Relaxed structures from a DFT study of these cases:
- bis(ethylcyclopentadienyl)ruthenium adsorbed on a full inhibitor layer of acetic acid (bound by AcOH + OH* → C2H3O2* + H2O; 5.7 per nm²) on wurtzite CoO(0001) with 5.7 bridging OH per nm² (a model of cobalt's native oxide)
- the reaction Ru(EtCp)2 → C14H17Ru* + H* (by C-H scission; Ru(EtCp)2 = bis(ethylcyclopentadienyl)ruthenium) at a full inhibitor layer of acetic acid (bound by AcOH + OH* → C2H3O2* + H2O; 5.7 per nm²) on wurtzite CoO(0001) with 5.7 bridging OH per nm² (a model of cobalt's native oxide)
- the reaction [C2H3O2]* + Ru(EtCp)2 → EtCp* + [C2H3O2]Ru(EtCp)* (Ru(EtCp)2 = bis(ethylcyclopentadienyl)ruthenium) at a full inhibitor layer of acetic acid (bound by AcOH + OH* → C2H3O2* + H2O; 5.7 per nm²) on wurtzite CoO(0001) with 5.7 bridging OH per nm² (a model of cobalt's native oxide)
- bis(ethylcyclopentadienyl)ruthenium adsorbed on a full inhibitor layer of acetic acid (bound by AcOH + OH* → C2H3O2* + H2O; 5.7 per nm²), less one molecule per cell, on wurtzite CoO(0001) with 5.7 bridging OH per nm² (a model of cobalt's native oxide)
- the reaction Ru(EtCp)2 → C14H17Ru* + H* (by C-H scission, and then H2O leaves to the gas; Ru(EtCp)2 = bis(ethylcyclopentadienyl)ruthenium) at a full inhibitor layer of acetic acid (bound by AcOH + OH* → C2H3O2* + H2O; 5.7 per nm²), less one molecule per cell, on wurtzite CoO(0001) with 5.7 bridging OH per nm² (a model of cobalt's native oxide)
- the reaction O-H* + Ru(EtCp)2 → O-Ru(EtCp)* + EtCpH (Ru(EtCp)2 = bis(ethylcyclopentadienyl)ruthenium) at a full inhibitor layer of acetic acid (bound by AcOH + OH* → C2H3O2* + H2O; 5.7 per nm²), less one molecule per cell, on wurtzite CoO(0001) with 5.7 bridging OH per nm² (a model of cobalt's native oxide)
- the reaction [C2H3O2]* + Ru(EtCp)2 → EtCp* + [C2H3O2]Ru(EtCp)* (Ru(EtCp)2 = bis(ethylcyclopentadienyl)ruthenium) at a full inhibitor layer of acetic acid (bound by AcOH + OH* → C2H3O2* + H2O; 5.7 per nm²), less one molecule per cell, on wurtzite CoO(0001) with 5.7 bridging OH per nm² (a model of cobalt's native oxide)

They can include metastable forms and reference structures, such as a clean host or a free molecule. Learned potentials proposed many of the starting structures, and made any amorphous part.

A slab (C16Co48H32O64), relaxed in r2SCAN+rVV10 with the first 40 atoms held:
160
Lattice="12.7368 0 0 -6.3684 11.0304 0 0 0 25" pbc="T T F"
H 1.754 0.906 6.001
H 8.122 0.905 6.001
H 0.161 3.662 6
H 6.529 3.664 6.001
H -1.429 6.42 6.001
H 4.937 6.42 6.001
H -3.023 9.176 6.001
H 3.343 9.177 6.001
O 1.616 0.841 6.953
O 7.983 0.842 6.953
O 4.662 0.851 7.036
O 11.029 0.853 7.035
O 0.023 3.599 6.952
O 3.07 3.609 7.035
O 6.391 3.6 6.953
O 9.437 3.61 7.036
O -1.568 6.356 6.953
O 1.477 6.366 7.035
O 4.799 6.357 6.953
O 7.845 6.368 7.035
O -3.161 9.113 6.953
O -0.115 9.124 7.035
O 3.206 9.114 6.953
O 6.253 9.125 7.036
Co -0.131 1.685 7.573
Co 6.237 1.686 7.574
Co -1.722 4.443 7.574
Co 4.645 4.444 7.574
Co -3.314 7.199 7.574
Co 3.053 7.201 7.574
Co -4.906 9.958 7.574
Co 1.461 9.959 7.574
Co 3.227 1.888 7.74
Co 9.595 1.89 7.74
Co 1.635 4.645 7.739
Co 8.002 4.647 7.74
Co 0.044 7.403 7.741
Co 6.411 7.405 7.739
Co -1.549 10.16 7.74
Co 4.818 10.162 7.739
O -0.045 1.823 9.536
O 6.352 1.784 9.531
O -1.654 4.583 9.529
O 4.739 4.573 9.543
O -3.232 7.329 9.537
O 3.149 7.315 9.541
O -4.75 10.11 9.522
O 1.61 10.076 9.514
O 3.18 1.809 9.687
O 9.544 1.812 9.69
O 1.565 4.555 9.688
O 7.909 4.565 9.676
O -0.014 7.303 9.673
O 6.319 7.322 9.679
O -1.618 10.065 9.683
O 4.78 10.116 9.679
Co 1.536 0.905 10.217
Co 7.93 0.863 10.224
Co 6.301 3.613 10.22
Co -0.083 3.655 10.216
Co -1.654 6.409 10.222
Co 0.024 9.171 10.239
Co 3.177 9.15 10.215
Co 6.402 9.195 10.243
Co 4.782 0.885 10.315
Co 3.177 3.656 10.327
Co 9.518 3.667 10.311
Co 1.584 6.405 10.332
Co 4.711 6.393 10.266
Co 7.933 6.418 10.305
Co -3.228 9.14 10.276
Co 11.144 0.919 10.368
O 7.964 0.773 12.164
O 1.513 0.934 12.16
O 6.302 3.522 12.161
O -0.134 3.68 12.161
O -1.601 6.434 12.162
O 4.731 6.38 12.231
O -3.188 9.093 12.238
O 3.292 9.138 12.151
O 0.067 9.183 12.173
O 6.463 9.222 12.176
O 4.76 0.85 12.278
O 11.103 0.913 12.346
O 3.15 3.641 12.296
O 9.44 3.663 12.264
O 1.551 6.389 12.299
O 7.881 6.402 12.256
Co -1.69 4.62 12.846
Co 6.302 7.391 12.836
Co -1.559 10.014 12.842
Co 6.411 1.707 12.869
Co 3.139 1.775 12.871
Co 9.459 1.813 12.896
Co -0.026 1.879 12.902
Co 1.497 4.524 12.863
Co 4.789 4.528 12.861
Co 7.813 4.545 12.887
Co -3.211 7.259 12.901
Co 3.168 7.335 12.883
Co -0.035 7.368 12.879
Co 1.697 9.996 12.857
Co 4.854 10.068 12.878
Co -4.705 10.15 12.857
O 6.248 7.788 14.746
O 3.076 1.356 14.771
O 6.784 1.642 14.782
O 9.032 1.818 14.793
O 0.118 2.261 14.811
O 1.217 4.23 14.761
O 5.147 4.705 14.76
O 7.397 4.676 14.796
O -2.035 4.857 14.751
O -3.157 6.811 14.803
O -0.304 7.684 14.794
O 2.927 7.691 14.785
O -1.432 9.636 14.753
O 1.941 9.719 14.781
O 5.196 9.781 14.787
O -4.423 10.437 14.769
C 2.553 0.358 15.341
C 6.261 4.778 15.347
C -2.668 5.777 15.342
C -0.891 8.66 15.343
C 5.852 8.841 15.322
C 7.91 1.678 15.356
C 0.603 3.297 15.353
C 2.481 8.725 15.352
C 2.636 0.308 16.84
C 0.475 3.427 16.844
C 6.247 5.019 16.829
C -2.836 5.614 16.827
C -0.991 8.657 16.843
C 2.626 8.806 16.846
C 6.185 8.96 16.783
C 7.927 1.538 16.853
H 7.24 8.725 16.917
H 9.542 4.606 17.03
H 6.758 5.964 17.019
H 8.407 0.589 17.095
H 0.252 4.462 17.097
H -2.028 8.442 17.109
H 3.417 9.527 17.062
H 1.671 0.621 17.247
H 3.413 0.977 17.203
H -0.289 2.756 17.229
H 5.228 5.062 17.204
H -3.526 6.352 17.228
H -0.75 9.647 17.23
H 5.967 9.959 17.153
H -3.549 10.317 17.168
H 6.919 1.556 17.261
H 8.537 2.33 17.289
H 1.44 3.18 17.293
H 6.806 4.233 17.338
H -1.862 5.723 17.308
H 2.893 7.838 17.264
H -0.346 7.898 17.281
H 5.602 8.224 17.342
H 1.708 9.18 17.297

A slab (C30Co48H50O64Ru), relaxed in r2SCAN+rVV10 with the first 40 atoms held:
193
Lattice="12.7368 0 0 -6.3684 11.0304 0 0 0 30" pbc="T T F"
H 1.754 0.906 6
H 8.122 0.905 6.001
H 0.161 3.662 6
H 6.529 3.664 6.001
H -1.429 6.42 6.001
H 4.937 6.42 6
H -3.023 9.176 6.001
H 3.343 9.177 6.001
O 1.616 0.841 6.953
O 7.983 0.842 6.953
O 4.662 0.851 7.036
O 11.029 0.853 7.035
O 0.023 3.599 6.952
O 3.07 3.609 7.035
O 6.391 3.6 6.953
O 9.437 3.61 7.036
O -1.568 6.356 6.953
O 1.477 6.366 7.035
O 4.799 6.357 6.953
O 7.845 6.368 7.035
O -3.161 9.113 6.953
O -0.115 9.124 7.035
O 3.206 9.114 6.953
O 6.253 9.125 7.036
Co -0.131 1.685 7.573
Co 6.237 1.686 7.574
Co -1.722 4.443 7.574
Co 4.645 4.444 7.575
Co -3.314 7.199 7.574
Co 3.053 7.201 7.575
Co -4.906 9.958 7.574
Co 1.461 9.959 7.574
Co 3.227 1.888 7.74
Co 9.595 1.89 7.74
Co 1.635 4.645 7.739
Co 8.002 4.647 7.74
Co 0.044 7.403 7.741
Co 6.411 7.405 7.74
Co -1.549 10.16 7.74
Co 4.818 10.162 7.739
O 6.359 1.799 9.545
O -0.042 1.865 9.535
O -1.661 4.59 9.525
O 4.711 4.598 9.538
O -3.258 7.324 9.536
O 3.119 7.337 9.536
O -4.785 10.15 9.522
O 1.572 10.165 9.54
O 9.483 1.813 9.703
O 3.141 1.852 9.679
O 1.586 4.572 9.7
O 7.936 4.577 9.666
O -0.032 7.297 9.665
O 6.299 7.326 9.679
O -1.669 10.061 9.661
O 4.767 10.135 9.67
Co 3.142 9.181 10.147
Co 1.524 0.938 10.247
Co 4.749 0.904 10.228
Co -0.084 3.699 10.223
Co 6.303 3.662 10.166
Co -1.679 6.405 10.226
Co -3.28 9.137 10.248
Co -0.013 9.178 10.165
Co 6.385 9.2 10.225
Co 11.126 0.956 10.255
Co 1.564 6.422 10.345
Co 4.682 6.41 10.266
Co 7.911 6.416 10.327
Co 7.909 0.92 10.399
Co 3.184 3.677 10.388
Co 9.525 3.661 10.384
O 6.336 3.602 12.097
O -0.03 9.147 12.102
O 3.308 9.124 12.081
O 4.62 0.793 12.166
O 1.501 0.951 12.193
O -0.072 3.734 12.169
O 4.698 6.394 12.229
O -1.606 6.464 12.164
O -3.272 9.056 12.204
O 6.4 9.239 12.155
O 11.126 0.96 12.299
O 9.538 3.706 12.261
O 1.515 6.418 12.316
O 7.817 6.387 12.273
O 7.847 0.787 12.405
O 3.236 3.63 12.363
H 10.33 1.461 12.563
Co 1.636 9.915 12.592
Co 6.221 1.776 12.695
Co 1.581 4.548 12.85
Co 6.261 7.406 12.838
Co -1.653 9.99 12.764
Co -4.752 10.14 12.828
Co 0.029 1.972 12.937
Co 7.915 4.485 12.862
Co -1.664 4.644 12.876
Co -3.256 7.222 12.871
Co 3.147 7.347 12.865
Co -0.075 7.384 12.926
Co 4.807 10.056 12.884
Co 3.137 1.76 12.995
Co 4.862 4.563 12.958
O 5.349 2.279 14.39
Co 8.221 0.899 14.478
H 10.588 1.828 14.593
O 1.991 9.84 14.566
O 6.212 7.877 14.738
O -1.576 9.719 14.686
O 1.41 4.257 14.765
O 7.553 4.576 14.788
O -1.834 5.028 14.797
O 5.366 5.092 14.769
O -3.155 6.857 14.786
O 2.792 7.761 14.757
O -0.32 7.853 14.834
O 5.052 9.808 14.801
O -4.695 10.349 14.767
O 2.82 1.25 14.864
O 0.168 2.378 14.852
C 9.732 1.866 15.273
C 6.482 4.954 15.346
C -0.983 8.811 15.331
C 2.364 8.827 15.256
C 5.712 8.864 15.335
C 2.176 0.3 15.385
H 9.466 2.923 15.378
C 0.75 3.374 15.378
C -2.536 5.916 15.362
C 5.682 1.785 15.506
O 6.636 0.966 15.633
H 4.111 2.85 16.497
H 10.016 0.181 16.624
C 10.174 1.263 16.622
H 11.258 1.394 16.736
C 4.956 2.213 16.743
C 2.271 8.916 16.747
C 6.568 5.288 16.808
C -1.106 8.902 16.827
C 5.891 8.897 16.827
C 1.967 0.323 16.874
C 0.643 3.55 16.865
C -2.648 5.827 16.856
H 7.071 6.253 16.886
H -0.05 4.375 17.039
H 0.896 0.295 17.073
H 9.666 4.856 17.117
H 1.854 7.983 17.124
H -2.163 8.816 17.084
H 6.949 8.769 17.056
H 1.675 9.769 17.062
H -0.764 9.887 17.149
H 3.275 9.022 17.159
H 2.399 1.212 17.323
H 4.624 1.327 17.285
H 1.612 3.839 17.273
H 7.179 4.552 17.331
H 5.578 5.362 17.253
H -1.654 5.88 17.303
H -3.271 6.623 17.256
H 5.357 8.049 17.262
H -0.544 8.122 17.332
H 5.522 9.829 17.251
H -3.96 10.459 17.318
H 0.265 2.657 17.353
H 5.661 2.74 17.388
H 7.457 0.974 17.789
C 9.501 1.871 17.811
C 8.157 1.648 18.256
H -1.667 3.249 18.611
C 10.065 2.862 18.68
H 4.315 9.551 19.276
C 7.895 2.499 19.376
H 1.784 8.832 19.42
C 9.081 3.254 19.64
H 0.177 10.733 19.717
Ru 9.507 1.138 19.885
H 6.969 2.559 19.93
C 4.026 10.188 20.099
H -0.55 9.187 20.2
H 9.209 3.984 20.424
C 1.606 9.266 20.407
C 0.227 9.915 20.439
H 12.253 0.344 20.505
C 2.739 10.191 20.728
C 11.227 0.117 20.752
H 1.628 8.429 21.116
H 0.004 10.329 21.424
C 9.158 0.13 21.782
C 10.461 0.718 21.797
H 8.35 0.378 22.453
H 10.803 1.484 22.475

A slab (C30Co48H50O64Ru), relaxed in r2SCAN+rVV10 with the first 40 atoms held:
193
Lattice="12.7368 0 0 -6.3684 11.0304 0 0 0 30" pbc="T T F"
H 1.754 0.906 6
H 8.122 0.905 6.001
H 0.161 3.662 6
H 6.529 3.664 6.001
H -1.429 6.42 6.001
H 4.937 6.42 6
H -3.023 9.176 6.001
H 3.343 9.177 6.001
O 1.616 0.841 6.953
O 7.983 0.842 6.953
O 4.662 0.851 7.036
O 11.029 0.853 7.035
O 0.023 3.599 6.952
O 3.07 3.609 7.035
O 6.391 3.6 6.953
O 9.437 3.61 7.036
O -1.568 6.356 6.953
O 1.477 6.366 7.035
O 4.799 6.357 6.953
O 7.845 6.368 7.035
O -3.161 9.113 6.953
O -0.115 9.124 7.035
O 3.206 9.114 6.953
O 6.253 9.125 7.036
Co -0.131 1.685 7.573
Co 6.237 1.686 7.574
Co -1.722 4.443 7.574
Co 4.645 4.444 7.575
Co -3.314 7.199 7.574
Co 3.053 7.201 7.575
Co -4.906 9.958 7.574
Co 1.461 9.959 7.574
Co 3.227 1.888 7.74
Co 9.595 1.89 7.74
Co 1.635 4.645 7.739
Co 8.002 4.647 7.74
Co 0.044 7.403 7.741
Co 6.411 7.405 7.74
Co -1.549 10.16 7.74
Co 4.818 10.162 7.739
O 6.359 1.797 9.544
O -0.043 1.864 9.534
O -1.661 4.589 9.525
O 4.709 4.599 9.538
O -3.261 7.323 9.537
O 3.117 7.336 9.536
O -4.787 10.147 9.522
O 1.57 10.164 9.541
O 9.482 1.812 9.703
O 3.142 1.852 9.678
O 1.587 4.571 9.7
O 7.935 4.578 9.666
O -0.034 7.296 9.665
O 6.299 7.326 9.679
O -1.671 10.058 9.66
O 4.765 10.134 9.671
Co 3.14 9.18 10.149
Co 1.525 0.936 10.243
Co 4.75 0.902 10.227
Co -0.084 3.698 10.221
Co 6.302 3.662 10.163
Co -1.681 6.404 10.225
Co -3.281 9.135 10.249
Co -0.014 9.177 10.164
Co 6.383 9.199 10.228
Co 11.126 0.955 10.254
Co 1.563 6.42 10.346
Co 4.681 6.411 10.266
Co 7.908 6.416 10.331
Co 7.909 0.919 10.402
Co 3.183 3.676 10.388
Co 9.523 3.66 10.381
O 6.336 3.604 12.093
O -0.033 9.144 12.101
O 3.302 9.125 12.083
O 4.622 0.788 12.163
O 1.507 0.946 12.188
O -0.072 3.731 12.167
O 4.694 6.394 12.23
O -1.611 6.462 12.164
O -3.277 9.052 12.205
O 6.393 9.239 12.158
O 11.122 0.962 12.297
O 9.535 3.699 12.259
O 1.513 6.415 12.317
O 7.812 6.386 12.278
O 7.847 0.79 12.409
O 3.235 3.629 12.363
H 10.328 1.469 12.559
Co 1.631 9.918 12.593
Co 6.22 1.777 12.688
Co 6.256 7.406 12.843
Co -1.657 9.986 12.764
Co -4.756 10.138 12.829
Co 0.032 1.965 12.926
Co 1.581 4.545 12.853
Co 7.915 4.482 12.862
Co -1.666 4.64 12.868
Co -3.261 7.221 12.876
Co 3.143 7.348 12.866
Co -0.078 7.381 12.925
Co 4.801 10.059 12.886
Co 3.14 1.758 12.994
Co 4.861 4.563 12.957
O 5.331 2.301 14.37
Co 8.213 0.898 14.491
H 10.586 1.786 14.612
O 1.972 9.838 14.567
O 6.203 7.887 14.743
O -1.585 9.71 14.685
O 0.168 2.367 14.837
O 1.39 4.26 14.77
O 7.557 4.567 14.79
O -1.849 5.017 14.789
O 5.376 5.107 14.762
O -3.16 6.853 14.792
O -0.325 7.847 14.833
O 2.781 7.762 14.757
O 5.037 9.815 14.804
O -4.703 10.345 14.768
O 2.828 1.237 14.861
C 9.733 1.848 15.294
C 6.49 4.966 15.342
C -0.988 8.804 15.33
C 2.35 8.826 15.257
C 5.699 8.873 15.34
C 2.182 0.29 15.384
H 9.484 2.911 15.384
C 0.717 3.379 15.37
C -2.544 5.905 15.361
C 5.661 1.809 15.489
O 6.605 0.98 15.617
H 4.086 2.875 16.478
C 10.175 1.259 16.65
H 10.014 0.178 16.66
C 4.943 2.255 16.724
C 2.265 8.92 16.747
H 11.259 1.39 16.764
C 0.513 3.572 16.844
C 6.579 5.325 16.797
C -1.111 8.895 16.827
C 5.873 8.905 16.833
C 1.998 0.305 16.877
C -2.642 5.811 16.857
H 7.078 6.294 16.855
H -0.456 4.064 16.952
H 0.932 0.248 17.097
H 9.717 4.824 17.126
H 1.886 7.976 17.136
H -2.163 8.764 17.086
H 6.931 8.78 17.064
H 3.269 9.067 17.145
H 1.645 9.756 17.062
H -0.81 9.894 17.146
H 5.589 5.405 17.242
H 2.418 1.202 17.32
H 4.635 1.378 17.295
H 5.65 2.808 17.346
H 1.286 4.215 17.259
H 7.194 4.601 17.333
H -1.645 5.912 17.289
H -3.294 6.581 17.261
H -0.516 8.138 17.332
H 5.341 8.055 17.265
H 5.5 9.835 17.259
H -3.897 10.452 17.309
H 0.464 2.62 17.367
H 7.418 1.097 17.729
C 9.503 1.878 17.835
C 8.137 1.72 18.235
C 10.093 2.818 18.741
H -1.619 3.153 18.71
H 4.054 9.429 19.293
C 7.888 2.562 19.362
H 1.461 8.903 19.371
C 9.103 3.244 19.678
H -0.003 10.913 19.669
Ru 9.409 1.1 19.9
H 6.947 2.67 19.882
H -0.853 9.426 20.133
C 3.789 10.084 20.109
C 1.302 9.336 20.362
C -0.023 10.089 20.385
H 9.242 3.96 20.473
H 12.087 0.092 20.575
C 2.494 10.17 20.713
C 4.672 10.973 20.791
H 1.25 8.49 21.059
H -0.224 10.512 21.37
C 8.96 0.09 21.78
C 10.299 0.583 21.828
H 8.162 0.377 22.446
H 10.684 1.304 22.532

A slab (C28Co48H48O63Ru), relaxed in r2SCAN+rVV10 with the first 40 atoms held:
188
Lattice="12.7368 0 0 -6.3684 11.0304 0 0 0 30" pbc="T T F"
H 1.754 0.906 6
H 8.122 0.905 6.001
H 0.161 3.662 6
H 6.529 3.664 6.001
H -1.429 6.42 6.001
H 4.937 6.42 6
H -3.023 9.176 6.001
H 3.343 9.177 6.001
O 1.616 0.841 6.953
O 7.983 0.842 6.953
O 4.662 0.851 7.036
O 11.029 0.853 7.035
O 0.023 3.599 6.952
O 3.07 3.609 7.035
O 6.391 3.6 6.953
O 9.437 3.61 7.036
O -1.568 6.356 6.953
O 1.477 6.366 7.035
O 4.799 6.357 6.953
O 7.845 6.368 7.035
O -3.161 9.113 6.953
O -0.115 9.124 7.035
O 3.206 9.114 6.953
O 6.253 9.125 7.036
Co -0.131 1.685 7.573
Co 6.237 1.686 7.574
Co -1.722 4.443 7.574
Co 4.645 4.444 7.575
Co -3.314 7.199 7.574
Co 3.053 7.201 7.575
Co -4.906 9.958 7.574
Co 1.461 9.959 7.574
Co 3.227 1.888 7.74
Co 9.595 1.89 7.74
Co 1.635 4.645 7.739
Co 8.002 4.647 7.74
Co 0.044 7.403 7.741
Co 6.411 7.405 7.74
Co -1.549 10.16 7.74
Co 4.818 10.162 7.739
O -0.058 1.846 9.534
O 6.342 1.787 9.518
O -1.677 4.598 9.537
O 4.721 4.611 9.536
O -3.245 7.35 9.536
O 3.126 7.339 9.54
O -4.753 10.143 9.521
O 1.594 10.102 9.511
O 3.176 1.851 9.692
O 9.531 1.852 9.695
O 1.577 4.566 9.696
O 7.896 4.598 9.672
O -0.024 7.311 9.674
O 6.304 7.342 9.68
O -1.632 10.075 9.682
O 4.774 10.149 9.68
Co 1.531 0.94 10.212
Co 7.921 0.887 10.224
Co 6.284 3.629 10.174
Co -0.089 3.681 10.199
Co -1.672 6.428 10.223
Co 0.013 9.185 10.23
Co 3.164 9.177 10.194
Co 6.4 9.221 10.23
Co 4.771 0.904 10.304
Co 9.488 3.703 10.341
Co 1.573 6.418 10.34
Co 4.69 6.422 10.264
Co 7.92 6.448 10.312
Co -3.243 9.155 10.281
Co 11.127 0.958 10.37
Co 3.19 3.69 10.369
O 6.299 3.446 12.079
O -0.107 3.694 12.147
O 3.288 9.158 12.13
O 7.977 0.768 12.161
O 1.515 0.957 12.156
O -1.6 6.441 12.165
O 4.696 6.411 12.234
O -3.201 9.067 12.245
O 0.06 9.189 12.166
O 6.453 9.238 12.163
O 4.72 0.844 12.26
O 11.067 0.968 12.35
O 9.373 3.723 12.305
O 1.523 6.392 12.311
O 7.882 6.446 12.262
O 3.228 3.696 12.352
Co 6.39 1.68 12.829
Co -1.69 4.607 12.801
Co 6.276 7.406 12.847
Co -1.58 10.011 12.814
Co 1.69 9.995 12.849
Co 4.844 10.108 12.826
Co -4.707 10.162 12.831
Co 3.135 1.808 12.876
Co -0.033 1.895 12.897
Co 9.42 1.859 12.911
Co 1.524 4.523 12.872
Co 4.883 4.577 12.896
Co 7.726 4.595 12.901
Co -3.207 7.242 12.939
Co -0.052 7.384 12.893
Co 3.13 7.363 12.858
O 6.297 4.859 14.221
O 6.703 1.521 14.749
O -1.806 4.843 14.73
O -1.412 9.693 14.732
O 5.198 9.876 14.736
O -4.392 10.408 14.743
O 3.091 1.337 14.767
O 8.921 1.921 14.804
O 0.157 2.24 14.806
O 1.32 4.172 14.772
O -3.07 6.705 14.839
O 2.971 7.719 14.775
O -0.259 7.758 14.817
O 6.243 7.879 14.755
O 1.991 9.747 14.775
H 6.268 5.52 14.925
C 2.619 0.302 15.32
C 7.814 1.623 15.343
C -0.815 8.766 15.344
C 2.567 8.772 15.343
C 5.856 8.958 15.3
C 0.714 3.232 15.362
C -2.356 5.793 15.356
H 4.724 3.325 15.765
H 3.77 5.847 16.073
H 7.381 6.642 16.496
H 8.076 4.054 16.591
C 4.378 3.775 16.684
C 2.855 0.173 16.797
C 7.809 1.354 16.82
C -2.093 5.828 16.835
C -0.794 8.887 16.844
C 2.797 8.892 16.823
C 6.187 9.135 16.752
H 7.686 0.278 16.949
C 0.691 3.294 16.862
C 3.893 5.107 16.851
H 7.237 8.894 16.905
H 3.916 0.333 16.985
H -1.045 6.103 16.96
H 3.402 9.781 17.005
H -0.454 9.887 17.115
H 5.978 10.153 17.074
H 1.712 3.163 17.226
H 0.371 4.286 17.177
H 3.301 8.01 17.21
H -1.813 8.779 17.215
H -3.819 10.228 17.162
H 2.304 0.954 17.323
H 8.747 1.662 17.277
H 6.963 1.861 17.287
H 0.037 2.529 17.275
H -2.23 4.833 17.257
H -2.732 6.542 17.346
H -0.163 8.129 17.3
H 5.598 8.424 17.335
H 1.848 9.031 17.338
C 7.756 4.647 17.436
C 7.378 6.022 17.381
C 4.341 3.133 17.959
Ru 5.692 4.827 18.067
H 4.651 2.121 18.162
C 3.563 5.279 18.233
H 3.153 6.172 18.685
C 7.034 6.432 18.707
C 7.644 4.215 18.795
C 3.833 4.057 18.93
H 6.712 7.418 19.002
H 7.863 3.225 19.17
C 7.195 5.318 19.591
H 3.869 1.617 20.387
C 3.535 3.762 20.368
H 2.45 3.641 20.484
H 5.312 2.574 20.721
C 4.235 2.514 20.891
H 3.807 4.628 20.979
C 7.014 5.326 21.077
H 5.177 6.471 21.055
H 6.596 4.365 21.39
H 6.609 7.433 21.417
H 8 5.395 21.554
C 6.134 6.464 21.58
H 4.062 2.387 21.961
H 5.942 6.366 22.65

A slab (C28Co48H48O63Ru), relaxed in r2SCAN+rVV10 with the first 40 atoms held:
188
Lattice="12.7368 0 0 -6.3684 11.0304 0 0 0 30" pbc="T T F"
H 1.754 0.906 6
H 8.122 0.905 6.001
H 0.161 3.662 6
H 6.529 3.664 6.001
H -1.429 6.42 6.001
H 4.937 6.42 6
H -3.023 9.176 6.001
H 3.343 9.177 6.001
O 1.616 0.841 6.953
O 7.983 0.842 6.953
O 4.662 0.851 7.036
O 11.029 0.853 7.035
O 0.023 3.599 6.952
O 3.07 3.609 7.035
O 6.391 3.6 6.953
O 9.437 3.61 7.036
O -1.568 6.356 6.953
O 1.477 6.366 7.035
O 4.799 6.357 6.953
O 7.845 6.368 7.035
O -3.161 9.113 6.953
O -0.115 9.124 7.035
O 3.206 9.114 6.953
O 6.253 9.125 7.036
Co -0.131 1.685 7.573
Co 6.237 1.686 7.574
Co -1.722 4.443 7.574
Co 4.645 4.444 7.575
Co -3.314 7.199 7.574
Co 3.053 7.201 7.575
Co -4.906 9.958 7.574
Co 1.461 9.959 7.574
Co 3.227 1.888 7.74
Co 9.595 1.89 7.74
Co 1.635 4.645 7.739
Co 8.002 4.647 7.74
Co 0.044 7.403 7.741
Co 6.411 7.405 7.74
Co -1.549 10.16 7.74
Co 4.818 10.162 7.739
O -0.056 1.846 9.533
O 6.348 1.784 9.517
O -1.675 4.597 9.538
O 4.727 4.608 9.535
O -3.244 7.344 9.536
O 3.128 7.335 9.541
O -4.753 10.141 9.52
O 1.596 10.096 9.512
O 3.178 1.849 9.691
O 9.537 1.85 9.695
O 1.578 4.568 9.697
O 7.899 4.595 9.673
O -0.024 7.311 9.674
O 6.307 7.338 9.681
O -1.632 10.073 9.682
O 4.773 10.148 9.68
Co 1.532 0.94 10.209
Co 7.927 0.883 10.22
Co 6.288 3.626 10.176
Co -0.087 3.681 10.2
Co -1.67 6.427 10.228
Co 0.014 9.183 10.233
Co 3.166 9.173 10.197
Co 6.398 9.218 10.226
Co 4.775 0.903 10.298
Co 9.491 3.701 10.343
Co 1.572 6.421 10.343
Co 4.692 6.418 10.266
Co 7.922 6.443 10.317
Co -3.243 9.15 10.276
Co 11.133 0.956 10.373
Co 3.192 3.69 10.363
O 6.301 3.438 12.079
O -0.103 3.695 12.147
O 3.294 9.149 12.132
O 7.99 0.761 12.157
O 1.519 0.959 12.152
O -1.596 6.444 12.171
O 4.697 6.4 12.236
O -3.205 9.057 12.24
O 0.055 9.193 12.169
O 6.45 9.235 12.159
O 4.731 0.847 12.253
O 3.229 3.696 12.345
O 9.374 3.721 12.308
O 1.514 6.4 12.313
O 7.881 6.437 12.268
O 11.084 0.965 12.352
Co 6.406 1.673 12.83
Co -1.689 4.607 12.796
Co 6.274 7.405 12.839
Co -1.59 10.015 12.803
Co 1.694 9.987 12.844
Co 4.846 10.105 12.834
Co -4.706 10.159 12.815
Co 3.146 1.808 12.861
Co -0.022 1.899 12.907
Co 9.432 1.855 12.905
Co 1.529 4.529 12.865
Co 4.883 4.566 12.903
Co 7.721 4.586 12.905
Co -3.208 7.235 12.944
Co -0.056 7.393 12.913
Co 3.132 7.355 12.862
O 6.291 4.828 14.232
O 6.732 1.494 14.745
O -1.787 4.839 14.726
O 6.221 7.862 14.75
O -1.467 9.712 14.722
O 5.168 9.855 14.749
O -4.46 10.451 14.728
O 3.059 1.361 14.756
O 8.952 1.883 14.801
O 0.158 2.276 14.814
O 1.335 4.199 14.77
O -3.059 6.695 14.845
O 2.95 7.686 14.78
O -0.288 7.793 14.835
O 1.985 9.723 14.768
H 6.256 5.496 14.928
C 2.5 0.374 15.312
C 7.846 1.578 15.338
C 2.541 8.74 15.342
C -0.874 8.792 15.348
C 5.811 8.925 15.31
C 0.703 3.279 15.364
C -2.337 5.785 15.358
H 3.773 5.404 16.191
H 4.672 2.863 16.372
H 8.026 4.047 16.413
H 7.326 6.637 16.413
C 2.516 0.332 16.811
C 7.838 1.299 16.812
C -2.064 5.816 16.834
C -0.916 8.907 16.848
C 2.737 8.851 16.828
C 6.106 9.065 16.774
H 7.553 0.256 16.95
C 0.639 3.372 16.861
H 7.182 8.975 16.917
H -1.024 6.12 16.954
H 3.306 9.756 17.036
C 3.96 4.856 17.105
H -0.693 9.934 17.137
H -3.505 10.386 17.149
H 1.495 0.467 17.173
H 3.15 1.118 17.207
H 8.819 1.473 17.248
H -0.187 2.782 17.25
C 4.421 3.507 17.204
H 0.554 4.413 17.163
H -2.168 4.814 17.247
H 3.26 7.979 17.211
H -1.935 8.688 17.174
H 5.756 10.023 17.15
H 7.085 1.924 17.294
H 1.582 2.998 17.268
C 7.814 4.638 17.291
C 7.43 6.012 17.287
H -0.24 8.208 17.331
H 5.63 8.244 17.315
H 1.771 8.95 17.322
H -2.72 6.504 17.357
Ru 5.856 4.81 18.202
H 5.126 1.137 18.365
C 3.746 5.343 18.431
C 4.499 3.153 18.596
C 7.265 6.424 18.647
C 7.892 4.209 18.653
H 3.378 6.321 18.702
H 8.161 3.222 18.999
H 6.98 7.409 18.98
C 4.867 1.819 19.179
C 4.074 4.298 19.347
H 2.813 1.149 19.467
C 7.548 5.31 19.5
H 5.765 1.914 19.797
C 3.745 1.22 20.03
H 4.01 0.22 20.378
H 3.998 4.349 20.423
H 3.551 1.839 20.907
C 7.573 5.304 20.997
H 7.346 4.293 21.346
H 8.596 5.519 21.331
H 5.596 6.125 21.299
H 6.881 7.329 21.374
C 6.618 6.303 21.637
H 6.643 6.225 22.725
